Relaxed structures: Sr2AlTaO6

In Sr2AlTaO6, one Ta atom in 4 was replaced by Ga, Se or Rh. All runs used one cell of 40 atoms, in which the atoms and the lattice relaxed.

Ga substituting for Ta in Sr2AlTaO6 (Fm-3m), 1 in 4, spin-polarized, relaxed in r2SCAN:
{"group": "Pm-3m", "cell": {"a": 7.771}, "sites": [["Al", "1a", 0, 0, 0], ["Al", "3c", 0, 0.5, 0.5], ["Ga", "1b", 0.5, 0.5, 0.5], ["O", "6e", 0, 0, 0.2461], ["O", "6f", 0.2445, 0.5, 0.5], ["O", "12h", 0, 0.2546, 0.5], ["Sr", "8g", 0.2553, 0.2553, 0.2553], ["Ta", "3d", 0, 0, 0.5]]}

Ga substituting for Ta in Sr2AlTaO6 (Fm-3m), 1 in 4, spin-polarized, relaxed in PBEsol (doubtful):
{"group": "Pm-3m", "cell": {"a": 7.754}, "sites": [["Al", "1a", 0, 0, 0], ["Al", "3c", 0, 0.5, 0.5], ["Ga", "1b", 0.5, 0.5, 0.5], ["O", "6e", 0, 0, 0.246], ["O", "6f", 0.2442, 0.5, 0.5], ["O", "12h", 0, 0.2547, 0.5], ["Sr", "8g", 0.2562, 0.2562, 0.2562], ["Ta", "3d", 0, 0, 0.5]]}

Se substituting for Ta in Sr2AlTaO6 (Fm-3m), 1 in 4, spin-polarized, relaxed in r2SCAN:
{"group": "Pm-3m", "cell": {"a": 7.763}, "sites": [["Al", "1a", 0, 0, 0], ["Al", "3c", 0, 0.5, 0.5], ["O", "6e", 0, 0, 0.2462], ["O", "6f", 0.2518, 0.5, 0.5], ["O", "12h", 0, 0.2557, 0.5], ["Se", "1b", 0.5, 0.5, 0.5], ["Sr", "8g", 0.2529, 0.2529, 0.2529], ["Ta", "3d", 0, 0, 0.5]]}

Se substituting for Ta in Sr2AlTaO6 (Fm-3m), 1 in 4, spin-polarized, relaxed in PBEsol:
{"group": "Pm-3m", "cell": {"a": 7.746}, "sites": [["Al", "1a", 0, 0, 0], ["Al", "3c", 0, 0.5, 0.5], ["O", "6e", 0, 0, 0.2461], ["O", "6f", 0.2515, 0.5, 0.5], ["O", "12h", 0, 0.2558, 0.5], ["Se", "1b", 0.5, 0.5, 0.5], ["Sr", "8g", 0.2529, 0.2529, 0.2529], ["Ta", "3d", 0, 0, 0.5]]}

Rh substituting for Ta in Sr2AlTaO6 (Fm-3m), 1 in 4, spin-polarized, relaxed in r2SCAN:
{"group": "Pm-3m", "cell": {"a": 7.765}, "sites": [["Al", "1a", 0, 0, 0], ["Al", "3c", 0, 0.5, 0.5], ["O", "6e", 0, 0, 0.2462], ["O", "6f", 0.2481, 0.5, 0.5], ["O", "12h", 0, 0.2555, 0.5], ["Rh", "1b", 0.5, 0.5, 0.5], ["Sr", "8g", 0.2532, 0.2532, 0.2532], ["Ta", "3d", 0, 0, 0.5]]}

Rh substituting for Ta in Sr2AlTaO6 (Fm-3m), 1 in 4, spin-polarized, relaxed in PBEsol:
{"group": "Pm-3m", "cell": {"a": 7.745}, "sites": [["Al", "1a", 0, 0, 0], ["Al", "3c", 0, 0.5, 0.5], ["O", "6e", 0, 0, 0.2461], ["O", "6f", 0.2484, 0.5, 0.5], ["O", "12h", 0, 0.2556, 0.5], ["Rh", "1b", 0.5, 0.5, 0.5], ["Sr", "8g", 0.2534, 0.2534, 0.2534], ["Ta", "3d", 0, 0, 0.5]]}
